Relaxed structures from a DFT study of the aqueous cleavage of the Si-N bond of Si(NHSiH3)(OSiH3)(OH)-NHSiH3 (a cluster model of silicon oxynitride) by acid hydrolysis with H3O⁺; 3 further explicit waters

They can include metastable forms and fragments. Learned potentials proposed many of the starting structures.

The reactants' complex (21 H, 2 N, 6 O and 4 Si atoms, charge +1, singlet), relaxed in B3LYP-D4 in a continuum of water:
33
pbc="F F F"
O -1.826 1.262 -1.374
Si -0.737 0.11 -1.092
N -1.06 -1.243 -2.055
Si -0.051 -2.616 -2.413
O 0.799 0.582 -1.143
Si 2.327 0.758 -1.734
N -0.917 -0.376 0.663
Si -2.32 -1.448 1.111
O -0.5 2.006 2.14
O -1.678 3.415 0.13
O 2.097 1.287 1.912
O 1.603 -1.429 1.399
H -1.793 2.118 -0.846
H -1.988 -1.253 -2.486
H -0.694 -3.878 -1.973
H 1.216 -2.417 -1.671
H 0.229 -2.714 -3.867
H 2.72 2.178 -1.598
H 3.245 -0.105 -0.958
H 2.347 0.357 -3.161
H -0.918 0.494 1.255
H -3.49 -0.965 0.355
H -1.933 -2.818 0.731
H -2.501 -1.304 2.569
H -0.778 2.086 3.065
H 2.077 -1.856 0.667
H 0.479 1.833 2.155
H -1.089 4.096 -0.229
H -1.204 3.041 0.913
H 2.687 1.394 2.674
H -0.025 -0.85 0.952
H 1.649 -2.059 2.136
H 2.028 0.316 1.772

The products' complex (21 H, 2 N, 6 O and 4 Si atoms, charge +1, singlet), relaxed in B3LYP-D4 in a continuum of water:
33
pbc="F F F"
O 1.793 0.829 -1.431
Si 1.202 1.511 -0.079
N -0.486 1.733 -0.157
Si -1.616 2.058 1.121
O 2.05 2.893 0.098
Si 2.03 4.447 0.642
N -1.647 -1.5 -0.758
Si -2.671 -2.994 -0.988
O 1.437 0.595 1.28
O 0.82 -1.583 -2.105
O -0.078 -1.66 1.557
O 1.415 -3.293 -0.106
H 1.453 -0.063 -1.709
H -0.868 1.789 -1.103
H -0.855 2.477 2.321
H -2.432 0.865 1.47
H -2.546 3.139 0.709
H 0.639 4.961 0.655
H 2.586 4.496 2.016
H 2.864 5.269 -0.263
H -0.837 -1.469 -1.424
H -1.754 -4.129 -0.783
H -3.732 -2.922 0.033
H -3.197 -2.922 -2.363
H -0.386 -1.823 2.461
H 2.324 0.555 1.671
H -1.201 -1.475 0.193
H -2.175 -0.627 -0.88
H 0.984 -1.932 -2.994
H 0.929 -2.8 0.596
H 0.467 -0.838 1.59
H 1.152 -2.267 -1.463
H 2.336 -3.319 0.192

An intermediate (21 H, 2 N, 6 O and 4 Si atoms, charge +1, singlet), relaxed in B3LYP-D4 in a continuum of water:
33
pbc="F F F"
O 1.7 -0.462 -0.004
Si 0.406 0.45 0.449
N -0.146 0.598 2.069
Si -1.648 0.093 2.779
O -0.374 1.255 -0.765
Si -1.778 1.994 -1.19
N 1.657 1.967 0.644
Si 2.184 2.744 -0.905
O 1.258 -2.907 -1.232
O -1.093 -1.797 -2.291
O -0.069 -3.313 1.135
O -0.816 -0.991 0.226
H 1.558 -1.348 -0.409
H 0.403 1.195 2.686
H -1.733 -1.373 2.997
H -1.738 0.767 4.098
H -2.815 0.498 1.955
H -2.097 3.075 -0.226
H -1.594 2.57 -2.542
H -2.891 1.015 -1.211
H 2.474 1.649 1.18
H 1.138 3.715 -1.278
H 3.459 3.44 -0.625
H 2.375 1.7 -1.925
H 1.921 -3.311 -1.811
H 1.221 2.689 1.233
H 0.5 -2.661 -1.804
H -1.878 -2.327 -2.506
H -1.04 -1.119 -2.984
H 0.489 -3.282 1.928
H 0.55 -3.427 0.38
H -0.566 -1.866 0.673
H -1.018 -1.231 -0.724

An intermediate (21 H, 2 N, 6 O and 4 Si atoms, charge +1, singlet), relaxed in B3LYP-D4 in a continuum of water:
33
pbc="F F F"
O 1.573 0.125 -1.333
Si 0.5 0.618 -0.191
N 1.727 2.1 0.253
Si 1.375 3.028 1.767
O -0.689 1.68 -0.599
Si -1.39 3.074 -1.091
N -0.785 -0.842 -0.632
Si -2.462 -0.638 0.013
O 0.469 -3.762 -0.032
O 0.626 0.15 1.378
O 1.554 -2.413 -2.287
O -0.095 -2.274 2.296
H 1.51 -0.782 -1.728
H 1.804 2.731 -0.554
H 1.948 4.38 1.591
H -0.088 3.107 1.93
H 2.028 2.322 2.884
H -2.594 3.318 -0.264
H -0.437 4.201 -0.924
H -1.773 2.96 -2.518
H -0.396 -1.754 -0.36
H -2.382 0.023 1.328
H -3.212 0.169 -0.967
H -3.053 -1.988 0.141
H 1.184 -4.362 0.236
H -0.839 -0.887 -1.658
H -0.258 -4.351 -0.292
H 0.291 -0.723 1.706
H 2.662 1.68 0.329
H 1.175 -2.958 -1.563
H 0.975 -2.57 -3.049
H -0.985 -2.453 2.635
H 0.039 -2.908 1.557

An intermediate (21 H, 2 N, 6 O and 4 Si atoms, charge +1, singlet), relaxed in B3LYP-D4 in a continuum of water:
33
pbc="F F F"
O -0.818 0.89 1.161
Si -0.493 0.035 -0.255
N 1.073 -0.724 -0.53
Si 1.889 -0.536 -2.077
O -1.786 -0.362 -1.2
Si -2.368 -0.57 -2.716
N -1.011 -1.565 0.911
Si -2.527 -1.381 1.87
O 2.019 2.822 0.089
O 2.642 0.651 1.268
O 0.999 0.614 3.227
O 0.035 1.426 -1.159
H -0.743 1.852 1.058
H 1.179 -1.675 -0.174
H 2.713 0.692 -2.119
H 0.945 -0.532 -3.22
H 2.787 -1.712 -2.212
H -1.848 -1.835 -3.292
H -1.975 0.561 -3.594
H -3.846 -0.638 -2.634
H -0.24 -1.78 1.557
H -3.472 -0.517 1.141
H -2.156 -0.82 3.182
H -3.108 -2.733 2.04
H 2.509 1.592 0.857
H -1.077 -2.382 0.293
H 2.676 3.142 -0.549
H 1.291 2.415 -0.454
H 2.078 0.622 2.133
H 0.939 -0.238 3.688
H 0.211 0.651 2.634
H -0.655 1.988 -1.538
H 2.138 0.05 0.616

An intermediate (21 H, 2 N, 6 O and 4 Si atoms, charge +1, singlet), relaxed in B3LYP-D4 in a continuum of water:
33
pbc="F F F"
O -0.121 0.275 -1.756
Si 0.649 0.15 -0.305
N 1.971 1.45 -1.019
Si 1.425 3.175 -1.054
O 0.218 1.254 0.849
Si 0.315 1.61 2.449
N 1.875 -1.007 0.035
Si 1.863 -2.322 1.168
O -2.871 -0.058 1.292
O -2.57 -0.881 -2.413
O -0.619 -1.046 0.401
O -1.367 -2.983 -1.152
H -0.992 -0.155 -1.9
H 2.254 1.145 -1.958
H 1.671 3.734 0.288
H 2.254 3.871 -2.063
H 0.002 3.221 -1.431
H -0.316 0.541 3.26
H -0.395 2.89 2.672
H 1.735 1.751 2.853
H -2.892 0.01 2.261
H 1.39 -1.899 2.51
H 3.269 -2.788 1.285
H 1.029 -3.47 0.735
H -1.939 -2.406 -1.708
H 2.797 -0.832 -0.362
H -2.764 -0.829 -3.363
H -3.358 -0.523 -1.972
H -3.021 0.848 0.977
H -0.885 -1.852 -0.155
H 2.827 1.396 -0.453
H -1.963 -3.625 -0.735
H -1.471 -0.645 0.762

An intermediate (21 H, 2 N, 6 O and 4 Si atoms, charge +1, singlet), relaxed in B3LYP-D4 in a continuum of water:
33
pbc="F F F"
O 1.142 -1.27 0.209
Si 0.058 -0.16 -0.445
N 1.727 1.001 -0.617
Si 2.822 0.547 -1.977
O -0.024 -0.06 -2.095
Si -0.98 0.06 -3.421
N -0.673 1.071 0.581
Si -2.397 1.404 0.47
O -0.323 -0.051 3.072
O 2.109 -0.772 2.748
O -1.349 -1.164 -0.223
O -1.636 -2.098 2.316
H 0.729 -2.121 0.421
H 2.232 0.998 0.277
H 4.185 0.997 -1.612
H 2.807 -0.914 -2.163
H 2.357 1.267 -3.178
H -1.408 1.467 -3.613
H -2.182 -0.801 -3.283
H -0.19 -0.381 -4.595
H -0.451 0.463 2.201
H -2.574 2.806 0.927
H -3.186 0.517 1.354
H -2.907 1.292 -0.917
H -0.869 -0.916 2.908
H -0.139 1.932 0.705
H 1.977 -0.942 1.784
H 2.754 -0.05 2.803
H 0.674 -0.318 3.068
H -1.515 -1.839 -0.895
H 1.438 1.976 -0.756
H -2.567 -2.101 2.59
H -1.638 -1.84 1.355
